Relaxed crystal structures

ScNi2In (Fm-3m), relaxed in PBEsol:
{"group": "Fm-3m", "cell": {"a": 6.183}, "sites": [["Sc", "4a", 0, 0, 0], ["Ni", "8c", 0.25, 0.25, 0.25], ["In", "4b", 0.5, 0.5, 0.5]]}

ScZnIn (P-62m), relaxed in r2SCAN:
{"group": "P-62m", "cell": {"a": 6.886, "c": 4.404}, "sites": [["Sc", "3f", 0.5459, 0, 0], ["Zn", "3g", 0.2388, 0, 0.5], ["In", "2d", "1/3", "2/3", 0.5], ["In", "1a", 0, 0, 0]]}

ScCuIn (P63/mmc), relaxed in r2SCAN:
{"group": "P6_3/mmc", "cell": {"a": 4.503, "c": 6.392}, "sites": [["Sc", "2a", 0, 0, 0], ["Cu", "2c", "1/3", "2/3", 0.25], ["In", "2d", "1/3", "2/3", 0.75]]}

ScZnIn (P-62m), relaxed in r2SCAN:
{"group": "P-62m", "cell": {"a": 7.644, "c": 3.504}, "sites": [["Sc", "3f", 0.3801, 0, 0], ["Zn", "1a", 0, 0, 0], ["Zn", "2d", "1/3", "2/3", 0.5], ["In", "3g", 0.7174, 0, 0.5]]}
